Relaxed structures: P63/mmc Zn(0001) on Pbam Y4C5(010)

20 cells of Zn(0001) on 5 of Y4C5(010), with [5-720] along [10-2]; the film is strained by +3.8% and −3.2% in the plane and −1.0% along its normal. The learned potential PET-MAD placed the film on the substrate, for up to three pairs of terminations. DFT then relaxed up to 6 Å on each side of the interface, with the rest of the substrate held and the rest of the film rigid, and the same atoms of each slab alone.

The interface (C50Y40Zn100), relaxed in r2SCAN+rVV10:
190
Lattice="-7.3226 6.5671 0 -10.9839 -6.5671 0 0 0 35.84" pbc="T T F"
C -12.817 -2.232 6.843
C -9.156 -2.232 6.843
C -5.495 -2.232 6.843
C -9.156 4.335 6.843
C -5.495 4.335 6.843
Y -14.651 -0.622 7.28
Y -10.989 -0.622 7.28
Y -7.328 -0.622 7.28
Y -3.667 -0.622 7.28
Y -7.328 5.945 7.28
C -16.479 0.984 7.724
C -12.818 0.984 7.724
C -9.156 0.984 7.724
C -5.495 0.984 7.724
C -1.834 0.984 7.724
C -12.821 -2.227 8.139
C -9.159 -2.227 8.139
C -5.498 -2.227 8.139
C -9.159 4.34 8.139
C -5.498 4.34 8.139
Y -10.987 -3.907 8.475
Y -7.326 -3.907 8.475
Y -10.987 2.66 8.475
Y -7.326 2.66 8.475
Y -3.664 2.66 8.475
C -16.479 0.64 9.003
C -12.817 0.64 9.003
C -9.156 0.64 9.003
C -5.495 0.64 9.003
C -1.834 0.64 9.003
Y -12.817 -1.661 10.446
Y -9.156 -1.661 10.446
Y -5.495 -1.661 10.446
Y -9.156 4.907 10.446
Y -5.495 4.907 10.446
C -10.987 -3.291 10.878
C -7.325 -3.291 10.878
C -10.987 3.276 10.878
C -7.325 3.276 10.878
C -3.664 3.276 10.878
Y -12.814 -4.885 11.405
Y -9.153 -4.885 11.405
Y -12.814 1.682 11.405
Y -9.153 1.682 11.405
Y -5.492 1.682 11.405
C -16.479 -0.662 12.783
C -12.816 -0.661 12.807
C -9.165 -0.66 12.778
C -5.489 -0.661 12.757
C -1.83 -0.665 12.831
Y -14.647 -2.588 13.248
Y -10.989 -2.597 13.24
Y -7.328 -2.603 13.241
Y -10.984 3.975 13.238
Y -7.325 3.984 13.248
C -12.821 -4.201 13.723
C -9.163 -4.203 13.712
C -12.811 2.367 13.721
C -9.157 2.37 13.712
C -5.491 2.375 13.694
C -16.485 -0.911 14.084
C -12.818 -0.941 14.104
C -9.164 -0.936 14.075
C -5.489 -0.931 14.053
C -1.834 -0.936 14.131
Y -7.322 0.684 14.442
Y -10.994 -5.865 14.534
Y -14.64 0.7 14.513
Y -10.988 0.689 14.491
Y -3.669 0.694 14.502
C -12.835 -3.978 15.032
C -9.153 -3.958 15.018
C -12.81 2.599 15.03
C -9.146 2.597 15.017
C -5.495 2.68 14.987
Y -5.494 -1.604 16.313
Y -16.491 -1.55 16.361
Y -12.803 -1.583 16.408
Y -9.157 -1.576 16.358
Y -9.176 4.973 16.441
C -7.308 0.068 16.674
C -10.962 -6.518 16.817
C -14.655 0.082 16.759
C -10.983 0.053 16.759
C -3.753 0.068 16.765
Y -9.123 1.561 17.327
Y -5.549 1.696 17.274
Y -9.15 -4.901 17.353
Y -1.872 1.544 17.372
Y -12.766 1.603 17.4
Zn -7.058 -0.508 18.573
Zn -11.004 -3 18.705
Zn -14.82 -0.469 18.669
Zn -10.88 -0.491 18.692
Zn -4.155 -0.474 18.695
Zn -7.122 6.123 18.776
Zn -10.647 3.663 18.882
Zn -7.852 3.632 19.066
Zn -8.482 -2.449 19.307
Zn -13.542 -2.631 19.36
Zn -5.806 -2.573 19.49
Zn -5.315 4.102 19.491
Zn -2.01 -0.844 19.899
Zn -14.63 1.894 19.949
Zn -3.809 1.728 19.989
Zn -12.901 -0.099 20.144
Zn -10.88 1.548 20.136
Zn -6.448 1.477 20.097
Zn -12.098 -4.858 20.206
Zn -8.796 0.065 20.173
Zn -9.632 -4.034 20.838
Zn -16.124 -0.005 20.952
Zn -11.577 -2.36 21.255
Zn -4.59 -1.182 21.307
Zn -7.273 5.16 21.334
Zn -7.018 -2.792 21.927
Zn -9.581 3.931 21.855
Zn -7.065 -0.151 22.14
Zn -11.908 2.835 22.057
Zn -13.632 -3.889 22.151
Zn -9.311 -1.624 22.179
Zn -13.834 -1.374 22.169
Zn -2.451 0.054 22.221
Zn -4.891 1.251 22.25
Zn -7.263 2.716 22.185
Zn -5.079 4.03 22.157
Zn -10.971 -5.535 22.323
Zn -11.538 -0.006 22.262
Zn -14.009 1.184 22.288
Zn -9.381 1.326 22.254
Zn -10.535 -3.983 24.428
Zn -12.914 -2.67 24.428
Zn -8.338 -2.67 24.428
Zn -15.294 -1.356 24.428
Zn -10.718 -1.356 24.428
Zn -6.141 -1.356 24.428
Zn -17.674 -0.043 24.428
Zn -13.097 -0.043 24.428
Zn -8.521 -0.043 24.428
Zn -3.944 -0.043 24.428
Zn -15.477 1.271 24.428
Zn -10.901 1.271 24.428
Zn -6.324 1.271 24.428
Zn -1.747 1.271 24.428
Zn -13.281 2.584 24.428
Zn -8.704 2.584 24.428
Zn -4.127 2.584 24.428
Zn -11.084 3.897 24.428
Zn -6.507 3.897 24.428
Zn -8.887 5.211 24.428
Zn -11.232 -5.278 26.712
Zn -13.612 -3.965 26.712
Zn -9.035 -3.965 26.712
Zn -11.415 -2.651 26.712
Zn -6.838 -2.651 26.712
Zn -13.795 -1.338 26.712
Zn -9.218 -1.338 26.712
Zn -4.641 -1.338 26.712
Zn -16.175 -0.025 26.712
Zn -11.598 -0.025 26.712
Zn -7.021 -0.025 26.712
Zn -2.445 -0.025 26.712
Zn -13.978 1.289 26.712
Zn -9.401 1.289 26.712
Zn -4.825 1.289 26.712
Zn -11.781 2.602 26.712
Zn -7.204 2.602 26.712
Zn -9.584 3.916 26.712
Zn -5.008 3.916 26.712
Zn -7.388 5.229 26.712
Zn -10.537 -3.96 29.08
Zn -12.916 -2.646 29.08
Zn -8.34 -2.646 29.08
Zn -15.296 -1.333 29.08
Zn -10.72 -1.333 29.08
Zn -6.143 -1.333 29.08
Zn -17.676 -0.02 29.08
Zn -13.1 -0.02 29.08
Zn -8.523 -0.02 29.08
Zn -3.946 -0.02 29.08
Zn -15.479 1.294 29.08
Zn -10.903 1.294 29.08
Zn -6.326 1.294 29.08
Zn -1.749 1.294 29.08
Zn -13.283 2.607 29.08
Zn -8.706 2.607 29.08
Zn -4.129 2.607 29.08
Zn -11.086 3.921 29.08
Zn -6.509 3.921 29.08
Zn -8.889 5.234 29.08

The strained slab of P63/mmc Zn(0001) alone (Zn100), relaxed in r2SCAN+rVV10:
100
Lattice="-7.3226 6.5671 0 -10.9839 -6.5671 0 0 0 22.4" pbc="T T F"
Zn -10.557 -3.945 6.554
Zn -12.936 -2.632 6.554
Zn -8.36 -2.632 6.554
Zn -15.316 -1.319 6.554
Zn -10.74 -1.319 6.554
Zn -6.163 -1.319 6.554
Zn -17.696 -0.005 6.554
Zn -13.12 -0.005 6.554
Zn -8.543 -0.005 6.554
Zn -3.966 -0.005 6.554
Zn -15.499 1.308 6.554
Zn -10.923 1.308 6.554
Zn -6.346 1.308 6.554
Zn -1.769 1.308 6.554
Zn -13.303 2.622 6.554
Zn -8.726 2.622 6.554
Zn -4.149 2.622 6.554
Zn -11.106 3.935 6.554
Zn -6.529 3.935 6.554
Zn -8.909 5.249 6.554
Zn -11.253 -5.264 8.922
Zn -13.632 -3.951 8.922
Zn -9.056 -3.951 8.922
Zn -11.436 -2.637 8.922
Zn -6.859 -2.637 8.922
Zn -13.816 -1.324 8.922
Zn -9.239 -1.324 8.922
Zn -4.662 -1.324 8.922
Zn -16.195 -0.01 8.922
Zn -11.619 -0.01 8.922
Zn -7.042 -0.01 8.922
Zn -2.465 -0.01 8.922
Zn -13.999 1.303 8.922
Zn -9.422 1.303 8.922
Zn -4.845 1.303 8.922
Zn -11.802 2.616 8.922
Zn -7.225 2.616 8.922
Zn -9.605 3.93 8.922
Zn -5.028 3.93 8.922
Zn -7.408 5.243 8.922
Zn -10.555 -3.969 11.194
Zn -12.935 -2.656 11.194
Zn -8.358 -2.656 11.194
Zn -15.315 -1.343 11.194
Zn -10.738 -1.343 11.194
Zn -6.161 -1.343 11.194
Zn -17.694 -0.029 11.194
Zn -13.118 -0.029 11.194
Zn -8.541 -0.029 11.194
Zn -3.965 -0.029 11.194
Zn -15.498 1.284 11.194
Zn -10.921 1.284 11.194
Zn -6.344 1.284 11.194
Zn -1.768 1.284 11.194
Zn -13.301 2.598 11.194
Zn -8.724 2.598 11.194
Zn -4.148 2.598 11.194
Zn -11.104 3.911 11.194
Zn -6.527 3.911 11.194
Zn -8.907 5.225 11.194
Zn -11.252 -5.265 13.478
Zn -13.632 -3.951 13.478
Zn -9.055 -3.951 13.478
Zn -11.435 -2.638 13.478
Zn -6.859 -2.638 13.478
Zn -13.815 -1.324 13.478
Zn -9.239 -1.324 13.478
Zn -4.662 -1.324 13.478
Zn -16.195 -0.011 13.478
Zn -11.618 -0.011 13.478
Zn -7.042 -0.011 13.478
Zn -2.465 -0.011 13.478
Zn -13.998 1.302 13.478
Zn -9.421 1.302 13.478
Zn -4.845 1.302 13.478
Zn -11.801 2.616 13.478
Zn -7.225 2.616 13.478
Zn -9.605 3.929 13.478
Zn -5.028 3.929 13.478
Zn -7.408 5.243 13.478
Zn -10.557 -3.946 15.846
Zn -12.937 -2.633 15.846
Zn -8.36 -2.633 15.846
Zn -15.317 -1.319 15.846
Zn -10.74 -1.319 15.846
Zn -6.163 -1.319 15.846
Zn -17.696 -0.006 15.846
Zn -13.12 -0.006 15.846
Zn -8.543 -0.006 15.846
Zn -3.966 -0.006 15.846
Zn -15.5 1.308 15.846
Zn -10.923 1.307 15.846
Zn -6.346 1.307 15.846
Zn -1.77 1.308 15.846
Zn -13.303 2.621 15.846
Zn -8.726 2.621 15.846
Zn -4.15 2.621 15.846
Zn -11.106 3.934 15.846
Zn -6.529 3.934 15.846
Zn -8.909 5.248 15.846

The interface (C50Y40Zn100), relaxed in r2SCAN+rVV10:
190
Lattice="-7.3226 6.5671 0 -10.9839 -6.5671 0 0 0 35.84" pbc="T T F"
Y -16.48 -1.56 6.939
Y -12.819 -1.56 6.939
Y -9.158 -1.56 6.939
Y -5.496 -1.56 6.939
Y -9.158 5.007 6.939
C -14.648 -0.076 7.437
C -10.987 -0.076 7.437
C -7.325 -0.076 7.437
C -3.664 -0.076 7.437
C -7.325 6.491 7.437
Y -9.154 -4.989 7.825
Y -12.815 1.578 7.825
Y -9.154 1.578 7.825
Y -5.492 1.578 7.825
Y -1.831 1.578 7.825
C -12.816 -2.556 9.139
C -9.154 -2.556 9.139
C -5.493 -2.556 9.139
C -9.154 4.011 9.139
C -5.493 4.011 9.139
Y -14.644 -0.709 9.758
Y -10.983 -0.709 9.758
Y -7.322 -0.709 9.758
Y -3.66 -0.709 9.758
Y -7.321 5.858 9.758
C -16.475 0.958 10.102
C -12.814 0.958 10.102
C -9.153 0.958 10.102
C -5.491 0.958 10.102
C -1.83 0.958 10.102
C -12.817 -2.372 10.466
C -9.155 -2.372 10.466
C -5.494 -2.372 10.466
C -9.155 4.195 10.466
C -5.494 4.195 10.466
Y -10.984 -3.991 10.925
Y -7.322 -3.991 10.925
Y -10.984 2.576 10.925
Y -7.322 2.576 10.925
Y -3.661 2.576 10.925
C -16.478 0.661 11.403
C -12.817 0.661 11.403
C -9.156 0.661 11.403
C -5.495 0.661 11.403
C -1.833 0.661 11.403
Y -12.825 -1.673 12.748
Y -9.153 -1.69 12.734
Y -5.49 -1.68 12.741
Y -9.154 4.886 12.726
Y -5.491 4.893 12.744
C -14.651 -3.274 13.295
C -10.989 -3.269 13.307
C -7.328 -3.302 13.273
C -10.987 3.297 13.284
C -7.326 3.288 13.281
Y -9.169 1.71 13.805
Y -12.831 -4.8 13.903
Y -9.155 -4.833 13.881
Y -12.813 1.735 13.86
Y -5.492 1.744 13.889
C -9.128 -0.634 14.926
C -5.519 -0.647 14.935
C -1.804 -0.613 14.926
C -16.513 -0.631 14.956
C -12.815 -0.615 14.974
Y -10.983 -2.275 15.607
Y -7.336 -2.328 15.59
Y -7.33 4.242 15.582
Y -14.656 -2.287 15.661
Y -10.985 4.268 15.659
C -9.146 2.543 16.019
C -12.818 2.582 16.113
C -5.481 2.62 16.146
C -9.175 -3.96 16.162
C -12.816 -3.916 16.183
C -16.476 -0.353 16.248
C -9.161 -0.304 16.199
C -5.429 -0.332 16.21
C -1.975 -0.254 16.156
C -12.857 -0.342 16.264
Y -11.044 -5.475 17.125
Y -7.284 1.14 17.169
C -9.132 3.101 17.197
C -9.199 -3.318 17.33
Y -14.683 1.071 17.288
Y -10.981 1.079 17.259
Y -3.703 1.059 17.306
C -12.917 3.171 17.297
C -5.487 3.218 17.347
C -12.796 -3.347 17.396
Zn -12.844 -1.41 18.113
Zn -8.737 -1.383 18.058
Zn -5.853 -1.431 18.08
Zn -5.872 5.154 18.081
Zn -8.91 3.488 19.055
Zn -9.874 -3.57 19.325
Zn -12.814 2.836 19.334
Zn -12.399 -4.024 19.43
Zn -4.941 2.964 19.357
Zn -3.708 -1.553 19.531
Zn -10.632 -0.943 19.649
Zn -1.241 -0.526 19.646
Zn -14.951 -1.052 19.706
Zn -17.204 0.42 19.832
Zn -5.761 0.474 19.79
Zn -12.849 0.349 19.89
Zn -8.392 0.478 19.879
Zn -15.029 1.842 20.123
Zn -10.637 1.795 20.148
Zn -3.285 1.043 20.172
Zn -7.11 2.779 20.879
Zn -6.774 -2.225 20.965
Zn -11.243 -2.576 21.478
Zn -9.358 4.11 21.486
Zn -4.952 4.178 21.653
Zn -13.43 -3.782 21.925
Zn -11.02 -5.086 22.043
Zn -13.601 -1.208 21.993
Zn -9.059 -1.168 21.961
Zn -4.56 -0.919 21.979
Zn -11.714 3.127 22.001
Zn -7.211 5.384 21.995
Zn -8.818 -3.687 22.075
Zn -11.364 0.099 22.063
Zn -15.949 0.178 22.069
Zn -6.912 0.192 22.079
Zn -4.821 1.69 22.092
Zn -2.193 0.09 22.186
Zn -13.655 1.509 22.176
Zn -9.159 1.586 22.172
Zn -12.532 -5.038 24.289
Zn -10.335 -3.724 24.289
Zn -12.715 -2.411 24.289
Zn -8.138 -2.411 24.289
Zn -15.094 -1.098 24.289
Zn -10.518 -1.098 24.289
Zn -5.941 -1.098 24.289
Zn -17.474 0.216 24.289
Zn -12.898 0.216 24.289
Zn -8.321 0.216 24.289
Zn -3.744 0.216 24.289
Zn -15.278 1.529 24.289
Zn -10.701 1.529 24.289
Zn -6.124 1.529 24.289
Zn -13.081 2.843 24.289
Zn -8.504 2.843 24.289
Zn -3.928 2.843 24.289
Zn -10.884 4.156 24.289
Zn -6.307 4.156 24.289
Zn -8.687 5.469 24.289
Zn -11.032 -5.02 26.573
Zn -13.412 -3.706 26.573
Zn -8.835 -3.706 26.573
Zn -11.215 -2.393 26.573
Zn -6.639 -2.393 26.573
Zn -13.595 -1.08 26.573
Zn -9.018 -1.08 26.573
Zn -4.442 -1.079 26.573
Zn -15.975 0.234 26.573
Zn -11.398 0.234 26.573
Zn -6.822 0.234 26.573
Zn -2.245 0.234 26.573
Zn -13.778 1.547 26.573
Zn -9.201 1.547 26.573
Zn -4.625 1.547 26.573
Zn -11.581 2.861 26.573
Zn -7.005 2.861 26.573
Zn -9.385 4.174 26.573
Zn -4.808 4.174 26.573
Zn -7.188 5.488 26.573
Zn -12.534 -5.015 28.942
Zn -10.337 -3.701 28.942
Zn -12.717 -2.388 28.942
Zn -8.14 -2.388 28.942
Zn -15.097 -1.075 28.942
Zn -10.52 -1.074 28.942
Zn -5.943 -1.074 28.942
Zn -17.476 0.239 28.942
Zn -12.9 0.239 28.942
Zn -8.323 0.239 28.942
Zn -3.746 0.239 28.942
Zn -15.28 1.552 28.942
Zn -10.703 1.552 28.942
Zn -6.126 1.552 28.942
Zn -13.083 2.866 28.942
Zn -8.506 2.866 28.942
Zn -3.929 2.866 28.942
Zn -10.886 4.179 28.942
Zn -6.309 4.179 28.942
Zn -8.689 5.493 28.942
